Relaxed structures from a DFT study of Hf on Ta's site at the 1/2⟨111⟩ edge dislocation in Ta (Im-3m)

They can include metastable forms and reference structures, such as a clean host or a free molecule. Learned potentials proposed many of the starting structures, and made any amorphous part.

The defect in the dipole's cell (HfTa413), relaxed in PBEsol with the first 234 atoms held:
414
Lattice="32.7401 0 0 0.522 27.8847 -2.6796 0 0 8.0389" pbc="T T T"
Ta 11.855 17.828 -1.352
Ta 14.636 17.769 -1.359
Ta 6.124 22.392 -1.351
Ta 14.77 22.425 -1.352
Ta 9.01 22.459 -1.354
Ta 11.891 22.471 -1.352
Ta 6.016 26.922 -1.368
Ta 8.977 27.024 -1.365
Ta 6.289 17.736 -1.341
Ta 9.064 17.816 -1.35
Ta 11.919 27.045 -1.347
Ta 14.866 26.98 -1.337
Ta 6.184 5.792 -0.051
Ta 9.29 5.956 -0.074
Ta 5.526 10.532 -0.064
Ta 8.22 10.731 -0.057
Ta 3.452 1.175 -0.011
Ta 6.456 1.334 -0.024
Ta 15.372 1.312 -0.002
Ta 9.433 1.44 -0.022
Ta 12.394 1.43 0
Ta 24.4 5.441 -0.013
Ta 27.278 5.415 -0.011
Ta 30.16 5.448 -0.01
Ta 0.31 5.53 -0.017
Ta 21.514 5.519 -0.007
Ta 3.221 5.647 -0.031
Ta 18.609 5.633 0.006
Ta 15.654 5.775 0.022
Ta 24.496 10.09 -0.008
Ta 27.282 10.057 -0.012
Ta 30.071 10.093 -0.016
Ta 21.73 10.191 0.004
Ta 32.836 10.195 -0.029
Ta 2.827 10.346 -0.049
Ta 18.999 10.337 0.022
Ta 16.301 10.52 0.037
Ta 13.612 10.721 0.035
Ta 10.917 10.816 -0.008
Ta 5.425 15.317 -0.012
Ta 16.416 15.313 -0.011
Ta 8.166 15.443 -0.017
Ta 13.68 15.44 -0.005
Ta 10.923 15.487 -0.01
Ta 5.278 20.05 0.007
Ta 8.097 20.133 -0.005
Ta 13.757 20.134 -0.019
Ta 10.927 20.164 -0.012
Ta 8.014 24.724 -0.022
Ta 13.852 24.733 -0.004
Ta 10.933 24.766 -0.014
Ta 12.561 5.95 0.053
Ta 7.46 8.271 1.176
Ta 10.058 8.4 1.231
Ta 2.375 3.358 1.334
Ta 17.459 3.445 1.331
Ta 5.379 3.523 1.317
Ta 14.437 3.62 1.349
Ta 8.407 3.675 1.308
Ta 11.422 3.705 1.332
Ta 26.337 7.727 1.329
Ta 29.168 7.74 1.324
Ta 23.509 7.775 1.338
Ta 31.992 7.807 1.313
Ta 2.052 7.918 1.29
Ta 4.8 8.064 1.252
Ta 1.853 12.686 1.319
Ta 18.179 12.797 1.345
Ta 4.556 12.866 1.307
Ta 7.261 13.045 1.297
Ta 10 13.134 1.318
Ta 15.557 17.735 1.316
Ta 7.211 17.77 1.335
Ta 9.994 17.827 1.328
Ta 12.784 17.816 1.326
Ta 7.087 22.419 1.327
Ta 9.971 22.469 1.326
Ta 12.85 22.462 1.329
Ta 15.854 26.941 1.343
Ta 7.006 26.964 1.311
Ta 9.959 27.041 1.319
Ta 12.899 27.032 1.338
Ta 20.7 7.869 1.353
Ta 17.931 8 1.388
Ta 15.235 8.176 1.435
Ta 15.479 12.982 1.357
Ta 12.756 13.113 1.352
Ta 12.629 8.385 1.503
Ta 4.202 5.692 2.644
Ta 7.202 5.856 2.614
Ta 10.363 5.958 2.646
Ta 1.011 10.242 2.645
Ta 3.728 10.404 2.624
Ta 6.424 10.602 2.617
Ta 9.121 10.777 2.63
Ta 4.454 1.229 2.664
Ta 16.371 1.258 2.674
Ta 7.45 1.376 2.654
Ta 13.385 1.398 2.68
Ta 10.42 1.453 2.664
Ta 25.359 5.426 2.667
Ta 28.238 5.42 2.67
Ta 22.477 5.488 2.669
Ta 31.122 5.47 2.668
Ta 1.277 5.566 2.659
Ta 19.581 5.592 2.681
Ta 16.645 5.724 2.694
Ta 13.601 5.907 2.734
Ta 25.423 10.071 2.669
Ta 28.213 10.061 2.667
Ta 30.996 10.12 2.661
Ta 22.649 10.151 2.679
Ta 19.905 10.285 2.695
Ta 17.199 10.456 2.713
Ta 14.51 10.66 2.716
Ta 11.815 10.803 2.696
Ta 3.613 15.205 2.676
Ta 17.322 15.259 2.665
Ta 6.336 15.366 2.664
Ta 14.595 15.405 2.675
Ta 9.084 15.467 2.664
Ta 11.843 15.481 2.672
Ta 6.216 20.083 2.682
Ta 9.04 20.15 2.671
Ta 14.699 20.112 2.657
Ta 11.871 20.161 2.666
Ta 6.058 24.664 2.655
Ta 8.988 24.746 2.66
Ta 14.828 24.707 2.678
Ta 11.906 24.763 2.67
Ta 8.321 8.349 3.827
Ta 5.696 8.124 3.917
Ta 0.395 3.265 4.02
Ta 3.371 3.411 4.008
Ta 18.457 3.39 4.005
Ta 6.389 3.582 3.99
Ta 15.448 3.561 4.022
Ta 9.412 3.696 3.997
Ta 12.428 3.689 4.02
Ta 27.281 7.724 4.008
Ta 0.189 7.84 3.988
Ta 21.633 7.833 4.026
Ta 24.45 7.754 4.015
Ta 30.111 7.757 4.001
Ta 2.975 7.963 3.957
Ta 10.906 8.393 4.021
Ta 2.755 12.745 3.994
Ta 19.079 12.739 4.021
Ta 5.456 12.93 3.983
Ta 16.379 12.921 4.033
Ta 8.17 13.087 3.979
Ta 10.92 13.139 4.009
Ta 13.668 13.081 4.038
Ta 5.37 17.695 4.024
Ta 8.136 17.797 4.011
Ta 10.925 17.831 4.008
Ta 13.711 17.797 4.004
Ta 8.049 22.442 4.005
Ta 13.809 22.446 4.009
Ta 10.931 22.473 4.006
Ta 5.021 26.875 3.994
Ta 7.993 26.998 3.992
Ta 10.939 27.048 4.005
Ta 13.882 27.01 4.021
Ta 18.849 7.953 4.055
Ta 16.126 8.109 4.093
Ta 13.497 8.335 4.184
Ta 17.372 1.202 5.349
Ta 5.456 1.284 5.339
Ta 8.444 1.413 5.335
Ta 26.318 5.417 5.347
Ta 29.198 5.43 5.35
Ta 23.439 5.462 5.347
Ta 32.085 5.498 5.346
Ta 2.246 5.605 5.333
Ta 5.189 5.74 5.317
Ta 8.249 5.922 5.276
Ta 26.352 10.06 5.348
Ta 29.143 10.073 5.346
Ta 31.918 10.155 5.336
Ta 1.921 10.292 5.318
Ta 4.627 10.466 5.299
Ta 7.32 10.672 5.3
Ta 10.018 10.806 5.327
Ta 7.25 15.409 5.342
Ta 10.004 15.482 5.346
Ta 12.814 20.15 5.343
Ta 9.983 20.16 5.349
Ta 7.038 24.697 5.336
Ta 9.961 24.76 5.342
Ta 2.45 1.121 5.352
Ta 11.407 1.449 5.353
Ta 14.378 1.357 5.36
Ta 20.549 5.554 5.356
Ta 17.63 5.677 5.368
Ta 14.644 5.837 5.394
Ta 11.507 5.959 5.377
Ta 23.571 10.117 5.355
Ta 20.815 10.236 5.369
Ta 18.097 10.394 5.388
Ta 15.404 10.589 5.397
Ta 12.712 10.77 5.39
Ta 4.518 15.263 5.351
Ta 15.508 15.362 5.352
Ta 12.762 15.465 5.354
Ta 7.156 20.11 5.358
Ta 12.879 24.753 5.352
Ta 9.189 8.391 6.52
Ta 3.892 8.011 6.624
Ta 6.586 8.191 6.572
Ta 1.382 3.31 6.697
Ta 19.451 3.338 6.679
Ta 4.373 3.466 6.682
Ta 16.456 3.501 6.696
Ta 7.401 3.637 6.664
Ta 10.419 3.708 6.684
Ta 13.432 3.663 6.708
Ta 25.393 7.737 6.691
Ta 28.225 7.728 6.686
Ta 22.569 7.802 6.701
Ta 31.052 7.78 6.677
Ta 1.123 7.877 6.66
Ta 19.771 7.909 6.722
Ta 0.948 12.629 6.683
Ta 19.98 12.682 6.695
Ta 3.656 12.804 6.67
Ta 17.279 12.858 6.708
Ta 6.357 12.991 6.659
Ta 14.575 13.037 6.719
Ta 9.083 13.117 6.666
Ta 11.839 13.132 6.7
Ta 17.023 8.051 6.76
Ta 14.357 8.252 6.83
Ta 11.758 8.401 6.805
Ta 25.486 17.092 -1.388
Ta 22.791 17.286 -1.399
Ta 20.102 17.488 -1.391
Ta 17.388 17.65 -1.373
Hf 26.779 21.923 -1.364
Ta 23.538 22.046 -1.394
Ta 20.571 22.208 -1.371
Ta 17.658 22.333 -1.36
Ta 26.806 26.444 -1.354
Ta 23.834 26.528 -1.362
Ta 20.839 26.682 -1.353
Ta 3.026 26.773 -1.358
Ta 28.183 17.07 -1.324
Ta 30.883 17.23 -1.303
Ta 0.833 17.429 -1.306
Ta 3.543 17.599 -1.324
Ta 30.052 21.99 -1.294
Ta 33.046 22.154 -1.326
Ta 3.23 22.283 -1.339
Ta 29.774 26.485 -1.34
Ta 32.764 26.615 -1.346
Ta 17.841 26.846 -1.34
Ta 24.693 19.53 -0.195
Ta 22.072 19.772 -0.09
Ta 19.353 19.931 -0.058
Ta 27.271 0.846 -0.007
Ta 24.328 0.878 -0.025
Ta 30.219 0.897 0.003
Ta 0.453 1.02 -0.001
Ta 21.367 0.987 -0.025
Ta 18.373 1.148 -0.014
Ta 27.289 14.737 -0.009
Ta 24.534 14.794 -0.04
Ta 30.038 14.803 0.019
Ta 21.821 14.959 -0.035
Ta 32.748 14.967 0.011
Ta 2.709 15.147 0.001
Ta 19.123 15.144 -0.024
Ta 27.28 19.443 0.026
Ta 2.488 19.925 0.033
Ta 16.572 20.053 -0.03
Ta 25.772 24.244 -0.001
Ta 28.809 24.186 0.004
Ta 22.763 24.325 -0.021
Ta 31.843 24.319 0
Ta 2.112 24.484 -0.015
Ta 19.753 24.497 -0.006
Ta 5.08 24.626 -0.024
Ta 16.786 24.639 0.001
Ta 32.497 19.773 0.066
Ta 29.858 19.565 0.156
Ta 26.304 3.127 1.326
Ta 29.222 3.147 1.335
Ta 23.382 3.18 1.318
Ta 32.152 3.228 1.341
Ta 20.44 3.29 1.316
Ta 26.364 12.401 1.325
Ta 29.125 12.42 1.333
Ta 23.61 12.477 1.322
Ta 31.872 12.527 1.331
Ta 20.882 12.624 1.331
Ta 26.383 17.055 1.308
Ta 23.687 17.214 1.283
Ta 21.001 17.426 1.285
Ta 4.453 17.649 1.35
Ta 18.298 17.601 1.302
Ta 24.601 21.973 1.262
Ta 21.558 22.161 1.304
Ta 4.197 22.322 1.336
Ta 18.624 22.295 1.316
Ta 15.73 22.399 1.327
Ta 27.793 26.434 1.331
Ta 24.824 26.495 1.323
Ta 30.768 26.518 1.337
Ta 21.84 26.626 1.324
Ta 1.025 26.667 1.329
Ta 4.026 26.826 1.318
Ta 18.84 26.792 1.336
Ta 29.081 17.114 1.368
Ta 31.777 17.299 1.379
Ta 1.731 17.49 1.369
Ta 27.941 21.899 1.415
Ta 31.055 22.053 1.375
Ta 1.284 22.198 1.351
Ta 25.561 19.478 2.492
Ta 25.448 14.762 2.648
Ta 22.723 14.898 2.64
Ta 22.962 19.706 2.563
Ta 20.269 19.884 2.61
Ta 17.504 20.017 2.643
Ta 22.356 0.946 2.652
Ta 25.311 0.859 2.657
Ta 28.253 0.852 2.677
Ta 31.205 0.929 2.682
Ta 1.451 1.069 2.676
Ta 19.371 1.094 2.662
Ta 28.211 14.746 2.682
Ta 30.945 14.851 2.698
Ta 0.908 15.028 2.687
Ta 20.024 15.085 2.652
Ta 0.659 19.828 2.736
Ta 3.414 19.97 2.701
Ta 26.799 24.172 2.667
Ta 29.824 24.221 2.687
Ta 23.777 24.262 2.651
Ta 20.751 24.441 2.668
Ta 32.854 24.377 2.674
Ta 3.106 24.535 2.66
Ta 17.769 24.596 2.68
Ta 28.127 19.462 2.808
Ta 30.723 19.642 2.797
Ta 25.626 21.913 3.906
Ta 27.276 3.124 4.009
Ta 21.424 3.248 3.995
Ta 24.357 3.153 4.001
Ta 30.196 3.167 4.017
Ta 24.525 12.442 4.001
Ta 27.285 12.396 4.008
Ta 30.043 12.447 4.014
Ta 21.788 12.571 4.006
Ta 32.782 12.576 4.008
Ta 27.285 17.047 4.013
Ta 24.587 17.151 3.964
Ta 21.898 17.359 3.961
Ta 2.635 17.546 4.041
Ta 19.204 17.547 3.975
Ta 16.474 17.695 3.992
Ta 22.548 22.109 3.975
Ta 32.056 22.108 4.041
Ta 2.262 22.243 4.025
Ta 19.598 22.253 3.991
Ta 5.162 22.358 4.012
Ta 16.693 22.368 4.004
Ta 25.82 26.451 4.001
Ta 28.787 26.465 4.011
Ta 22.839 26.571 4
Ta 31.766 26.565 4.015
Ta 2.025 26.72 4.005
Ta 19.839 26.737 4.011
Ta 16.845 26.896 4.022
Ta 29.984 17.167 4.052
Ta 32.674 17.366 4.057
Ta 28.984 21.939 4.075
Ta 26.416 19.447 5.246
Ta 23.834 19.625 5.2
Ta 26.292 0.843 5.344
Ta 23.344 0.904 5.334
Ta 20.37 1.04 5.338
Ta 26.368 14.742 5.339
Ta 23.627 14.84 5.317
Ta 20.923 15.024 5.328
Ta 18.224 15.202 5.34
Ta 21.176 19.832 5.28
Ta 18.432 19.976 5.313
Ta 15.636 20.085 5.334
Ta 24.791 24.216 5.329
Ta 27.828 24.228 5.334
Ta 1.115 24.433 5.349
Ta 21.758 24.381 5.342
Ta 4.094 24.582 5.338
Ta 29.234 0.867 5.358
Ta 32.197 0.973 5.361
Ta 29.127 14.768 5.373
Ta 31.848 14.906 5.374
Ta 1.809 15.088 5.364
Ta 31.605 19.711 5.443
Ta 1.57 19.878 5.405
Ta 4.344 20.01 5.372
Ta 30.837 24.27 5.363
Ta 18.76 24.548 5.357
Ta 15.804 24.676 5.36
Ta 28.993 19.496 5.528
Ta 25.331 3.135 6.683
Ta 28.248 3.13 6.691
Ta 22.404 3.211 6.676
Ta 31.172 3.195 6.698
Ta 25.444 12.416 6.682
Ta 28.206 12.403 6.69
Ta 22.697 12.521 6.683
Ta 30.959 12.483 6.692

The defect in the dipole's cell (HfTa413), relaxed in PBEsol with the first 232 atoms held:
414
Lattice="32.7401 0 0 0.522 27.8847 -2.6796 0 0 8.0389" pbc="T T T"
Ta 17.391 17.65 -1.373
Ta 11.855 17.828 -1.352
Ta 14.636 17.769 -1.359
Ta 14.77 22.425 -1.352
Ta 9.01 22.459 -1.354
Ta 11.891 22.471 -1.352
Ta 8.977 27.024 -1.365
Ta 9.064 17.816 -1.35
Ta 17.841 26.846 -1.341
Ta 11.919 27.045 -1.347
Ta 14.866 26.98 -1.337
Ta 6.184 5.792 -0.051
Ta 9.29 5.956 -0.074
Ta 5.526 10.532 -0.064
Ta 8.22 10.731 -0.057
Ta 18.372 1.148 -0.014
Ta 6.456 1.334 -0.024
Ta 15.372 1.312 -0.002
Ta 9.433 1.44 -0.022
Ta 12.394 1.43 0
Ta 24.4 5.441 -0.013
Ta 27.278 5.415 -0.011
Ta 30.16 5.448 -0.01
Ta 0.31 5.53 -0.017
Ta 21.514 5.519 -0.007
Ta 3.221 5.647 -0.031
Ta 18.609 5.633 0.006
Ta 15.654 5.775 0.022
Ta 24.496 10.09 -0.008
Ta 27.282 10.057 -0.012
Ta 30.071 10.093 -0.016
Ta 21.73 10.191 0.004
Ta 32.836 10.195 -0.029
Ta 2.827 10.346 -0.049
Ta 18.999 10.337 0.022
Ta 16.301 10.52 0.037
Ta 13.612 10.721 0.035
Ta 10.917 10.816 -0.008
Ta 19.126 15.146 -0.025
Ta 5.425 15.317 -0.012
Ta 16.416 15.313 -0.011
Ta 8.166 15.443 -0.017
Ta 13.68 15.44 -0.005
Ta 10.923 15.487 -0.01
Ta 8.097 20.133 -0.005
Ta 13.757 20.134 -0.019
Ta 16.574 20.053 -0.031
Ta 10.927 20.164 -0.012
Ta 16.786 24.638 0.001
Ta 8.014 24.724 -0.022
Ta 13.852 24.733 -0.004
Ta 10.933 24.766 -0.014
Ta 12.561 5.95 0.053
Ta 7.46 8.271 1.176
Ta 10.058 8.4 1.231
Ta 20.44 3.291 1.316
Ta 2.375 3.358 1.334
Ta 17.459 3.445 1.331
Ta 5.379 3.523 1.317
Ta 14.437 3.62 1.349
Ta 8.407 3.675 1.308
Ta 11.422 3.705 1.332
Ta 26.337 7.727 1.329
Ta 29.168 7.74 1.324
Ta 23.509 7.775 1.338
Ta 31.992 7.807 1.313
Ta 2.052 7.918 1.29
Ta 4.8 8.064 1.252
Ta 20.884 12.626 1.33
Ta 18.179 12.797 1.345
Ta 4.556 12.866 1.307
Ta 7.261 13.045 1.297
Ta 10 13.134 1.318
Ta 18.301 17.601 1.3
Ta 15.557 17.735 1.316
Ta 7.211 17.77 1.335
Ta 9.994 17.827 1.328
Ta 12.784 17.816 1.326
Ta 15.732 22.398 1.326
Ta 9.971 22.469 1.326
Ta 12.85 22.462 1.329
Ta 15.854 26.941 1.343
Ta 7.006 26.964 1.311
Ta 9.959 27.041 1.319
Ta 12.899 27.032 1.338
Ta 20.7 7.869 1.353
Ta 17.931 8 1.388
Ta 15.235 8.176 1.435
Ta 15.479 12.982 1.357
Ta 12.756 13.113 1.352
Ta 12.629 8.385 1.503
Ta 4.202 5.692 2.644
Ta 7.202 5.856 2.614
Ta 10.363 5.958 2.646
Ta 1.011 10.242 2.645
Ta 3.728 10.404 2.624
Ta 6.424 10.602 2.617
Ta 9.121 10.777 2.63
Ta 17.507 20.017 2.642
Ta 4.454 1.229 2.664
Ta 16.371 1.258 2.674
Ta 7.45 1.376 2.654
Ta 13.385 1.398 2.68
Ta 10.42 1.453 2.664
Ta 25.359 5.426 2.667
Ta 22.477 5.488 2.669
Ta 31.122 5.47 2.668
Ta 1.277 5.566 2.659
Ta 19.581 5.592 2.681
Ta 16.645 5.724 2.694
Ta 13.601 5.907 2.734
Ta 25.423 10.071 2.669
Ta 28.213 10.061 2.667
Ta 30.996 10.12 2.661
Ta 22.649 10.151 2.679
Ta 19.905 10.285 2.695
Ta 17.199 10.456 2.713
Ta 14.51 10.66 2.716
Ta 11.815 10.803 2.696
Ta 17.322 15.259 2.665
Ta 6.336 15.366 2.664
Ta 14.595 15.405 2.675
Ta 9.084 15.467 2.664
Ta 11.843 15.481 2.672
Ta 9.04 20.15 2.671
Ta 14.699 20.112 2.657
Ta 11.871 20.161 2.666
Ta 8.988 24.746 2.66
Ta 14.828 24.707 2.678
Ta 11.906 24.763 2.67
Ta 8.321 8.349 3.827
Ta 5.696 8.124 3.917
Ta 21.424 3.248 3.995
Ta 3.371 3.411 4.008
Ta 18.457 3.39 4.005
Ta 6.389 3.582 3.99
Ta 15.448 3.561 4.022
Ta 9.412 3.696 3.997
Ta 12.428 3.689 4.02
Ta 27.281 7.724 4.008
Ta 0.189 7.84 3.988
Ta 21.633 7.833 4.026
Ta 24.45 7.754 4.015
Ta 30.111 7.757 4.001
Ta 2.975 7.963 3.957
Ta 10.906 8.393 4.021
Ta 21.789 12.573 4.006
Ta 19.079 12.739 4.021
Ta 5.456 12.93 3.983
Ta 16.379 12.921 4.033
Ta 8.17 13.087 3.979
Ta 10.92 13.139 4.009
Ta 13.668 13.081 4.038
Ta 16.476 17.695 3.991
Ta 8.136 17.797 4.011
Ta 10.925 17.831 4.008
Ta 13.711 17.797 4.004
Ta 8.049 22.442 4.005
Ta 13.809 22.446 4.009
Ta 16.695 22.367 4.003
Ta 10.931 22.473 4.006
Ta 16.845 26.896 4.022
Ta 7.993 26.998 3.992
Ta 10.939 27.048 4.005
Ta 13.882 27.01 4.021
Ta 18.849 7.953 4.055
Ta 16.126 8.109 4.093
Ta 13.497 8.335 4.184
Ta 17.372 1.202 5.349
Ta 5.456 1.284 5.339
Ta 8.444 1.413 5.335
Ta 26.318 5.417 5.347
Ta 29.198 5.43 5.35
Ta 23.439 5.462 5.347
Ta 32.085 5.498 5.346
Ta 2.246 5.605 5.333
Ta 5.189 5.74 5.317
Ta 8.249 5.922 5.276
Ta 26.352 10.06 5.348
Ta 29.143 10.073 5.346
Ta 31.918 10.155 5.336
Ta 1.921 10.292 5.318
Ta 4.627 10.466 5.299
Ta 7.32 10.672 5.3
Ta 10.018 10.806 5.327
Ta 18.225 15.203 5.339
Ta 7.25 15.409 5.342
Ta 10.004 15.482 5.346
Ta 12.814 20.15 5.343
Ta 15.638 20.085 5.333
Ta 9.983 20.16 5.349
Ta 9.961 24.76 5.342
Ta 11.407 1.449 5.353
Ta 14.378 1.357 5.36
Ta 20.549 5.554 5.356
Ta 17.63 5.677 5.368
Ta 14.644 5.837 5.394
Ta 11.507 5.959 5.377
Ta 23.571 10.117 5.355
Ta 20.815 10.236 5.369
Ta 18.097 10.394 5.388
Ta 15.404 10.589 5.397
Ta 12.712 10.77 5.39
Ta 15.508 15.362 5.352
Ta 12.762 15.465 5.354
Ta 15.805 24.675 5.359
Ta 12.879 24.753 5.352
Ta 9.189 8.391 6.52
Ta 3.892 8.011 6.624
Ta 6.586 8.191 6.572
Ta 19.451 3.338 6.679
Ta 4.373 3.466 6.682
Ta 16.456 3.501 6.696
Ta 7.401 3.637 6.664
Ta 10.419 3.708 6.684
Ta 13.432 3.663 6.708
Ta 25.393 7.737 6.691
Ta 28.225 7.728 6.686
Ta 22.569 7.802 6.701
Ta 31.052 7.78 6.677
Ta 1.123 7.877 6.66
Ta 19.771 7.909 6.722
Ta 19.98 12.682 6.695
Ta 3.656 12.804 6.67
Ta 17.279 12.858 6.708
Ta 6.357 12.991 6.659
Ta 14.575 13.037 6.719
Ta 9.083 13.117 6.666
Ta 11.839 13.132 6.7
Ta 17.023 8.051 6.76
Ta 14.357 8.252 6.83
Ta 11.758 8.401 6.805
Ta 25.502 17.13 -1.397
Ta 22.81 17.309 -1.401
Ta 20.115 17.493 -1.391
Ta 26.606 21.931 -1.398
Ta 23.519 22.068 -1.39
Ta 20.561 22.208 -1.372
Ta 17.656 22.329 -1.36
Ta 6.123 22.395 -1.35
Ta 23.818 26.542 -1.359
Ta 26.79 26.457 -1.354
Ta 3.016 26.767 -1.357
Ta 6.014 26.922 -1.368
Ta 28.197 17.055 -1.344
Ta 30.898 17.196 -1.307
Ta 0.851 17.415 -1.304
Ta 3.552 17.599 -1.323
Ta 6.291 17.737 -1.34
Ta 33.017 22.146 -1.322
Ta 3.221 22.287 -1.337
Ta 29.76 26.468 -1.343
Ta 32.75 26.599 -1.345
Ta 20.829 26.69 -1.35
Ta 29.956 21.937 -1.237
Ta 24.743 19.578 -0.167
Ta 27.34 19.471 -0.09
Ta 22.096 19.781 -0.089
Ta 19.362 19.929 -0.055
Ta 27.272 0.847 -0.014
Ta 24.326 0.884 -0.026
Ta 30.218 0.891 0.002
Ta 0.447 1.01 0.001
Ta 21.362 0.996 -0.024
Ta 3.45 1.173 -0.011
Ta 27.28 14.742 -0.02
Ta 24.537 14.813 -0.044
Ta 30.039 14.787 0.013
Ta 32.757 14.95 0.011
Ta 21.828 14.972 -0.036
Ta 2.716 15.143 -0.001
Ta 2.5 19.927 0.039
Ta 5.282 20.054 0.008
Ta 25.753 24.206 -0.028
Ta 28.777 24.183 -0.01
Ta 22.731 24.34 -0.02
Ta 31.806 24.296 0.003
Ta 2.092 24.476 -0.015
Ta 19.739 24.5 -0.007
Ta 5.073 24.626 -0.025
Ta 32.526 19.758 0.079
Ta 29.915 19.508 0.178
Ta 26.304 3.126 1.326
Ta 29.223 3.143 1.335
Ta 23.383 3.183 1.318
Ta 32.153 3.225 1.34
Ta 26.359 12.406 1.321
Ta 29.12 12.415 1.329
Ta 23.609 12.485 1.32
Ta 31.871 12.518 1.33
Ta 1.855 12.682 1.318
Ta 26.402 17.088 1.292
Ta 23.706 17.242 1.279
Ta 21.015 17.435 1.284
Ta 27.727 21.906 1.27
Ta 24.541 22.005 1.267
Ta 1.264 22.196 1.35
Ta 21.542 22.163 1.303
Ta 4.192 22.328 1.337
Ta 18.621 22.291 1.316
Ta 7.087 22.421 1.327
Ta 27.785 26.433 1.33
Ta 24.814 26.497 1.32
Ta 30.759 26.516 1.335
Ta 21.828 26.636 1.326
Ta 1.012 26.657 1.331
Ta 4.017 26.823 1.318
Ta 18.833 26.795 1.336
Ta 29.098 17.08 1.357
Ta 31.797 17.266 1.375
Ta 1.748 17.482 1.37
Ta 4.461 17.65 1.35
Ta 30.988 22.017 1.39
Ta 25.612 19.521 2.491
Ta 25.448 14.777 2.639
Ta 22.73 14.912 2.64
Ta 20.029 15.089 2.65
Ta 22.992 19.722 2.577
Ta 20.282 19.883 2.612
Ta 28.252 0.848 2.675
Ta 25.311 0.858 2.658
Ta 31.204 0.921 2.682
Ta 22.354 0.952 2.655
Ta 1.447 1.065 2.676
Ta 19.368 1.098 2.663
Ta 28.239 5.42 2.669
Ta 28.203 14.742 2.67
Ta 30.95 14.828 2.697
Ta 0.917 15.016 2.686
Ta 3.618 15.202 2.676
Ta 28.182 19.445 2.704
Ta 0.682 19.821 2.74
Ta 3.422 19.973 2.706
Ta 6.218 20.085 2.682
Ta 26.769 24.178 2.657
Ta 23.745 24.28 2.652
Ta 29.8 24.256 2.661
Ta 20.733 24.447 2.668
Ta 32.821 24.364 2.675
Ta 3.09 24.533 2.66
Ta 17.764 24.596 2.679
Ta 6.056 24.665 2.654
Ta 30.781 19.579 2.834
Ta 25.544 21.953 3.945
Ta 27.277 3.124 4.008
Ta 24.357 3.157 4
Ta 30.197 3.164 4.016
Ta 0.395 3.264 4.02
Ta 24.523 12.45 3.999
Ta 27.28 12.398 4.003
Ta 30.04 12.439 4.011
Ta 32.783 12.569 4.006
Ta 2.758 12.742 3.994
Ta 27.299 17.06 3.991
Ta 29.999 17.127 4.049
Ta 24.601 17.181 3.959
Ta 21.913 17.373 3.96
Ta 2.649 17.542 4.043
Ta 19.212 17.548 3.974
Ta 5.374 17.696 4.024
Ta 22.524 22.118 3.978
Ta 32.039 22.092 4.041
Ta 2.249 22.243 4.025
Ta 19.589 22.249 3.991
Ta 5.158 22.363 4.012
Ta 25.807 26.469 3.996
Ta 28.772 26.452 4.014
Ta 22.827 26.585 4.001
Ta 31.749 26.551 4.019
Ta 2.013 26.713 4.007
Ta 19.831 26.741 4.012
Ta 5.018 26.875 3.994
Ta 32.694 17.342 4.058
Hf 28.831 21.928 4.051
Ta 26.485 19.483 5.192
Ta 23.878 19.656 5.23
Ta 26.29 0.848 5.341
Ta 23.343 0.911 5.334
Ta 20.367 1.044 5.338
Ta 26.361 14.753 5.328
Ta 23.632 14.858 5.317
Ta 20.929 15.031 5.326
Ta 21.195 19.835 5.28
Ta 18.439 19.973 5.315
Ta 24.746 24.241 5.331
Ta 21.731 24.397 5.344
Ta 4.083 24.581 5.336
Ta 7.036 24.698 5.335
Ta 29.233 0.869 5.36
Ta 32.194 0.966 5.364
Ta 2.449 1.12 5.353
Ta 29.123 14.757 5.362
Ta 31.856 14.884 5.376
Ta 1.816 15.082 5.361
Ta 4.521 15.261 5.351
Ta 1.586 19.877 5.409
Ta 4.349 20.016 5.375
Ta 7.157 20.112 5.358
Ta 27.743 24.229 5.364
Ta 30.784 24.24 5.37
Ta 1.086 24.417 5.351
Ta 18.75 24.548 5.355
Ta 29.057 19.457 5.502
Ta 31.644 19.684 5.471
Ta 25.331 3.139 6.682
Ta 28.25 3.131 6.691
Ta 22.405 3.213 6.675
Ta 31.173 3.193 6.698
Ta 1.382 3.308 6.698
Ta 25.44 12.423 6.679
Ta 28.2 12.402 6.686
Ta 22.697 12.528 6.682
Ta 30.957 12.474 6.691
Ta 0.95 12.624 6.682
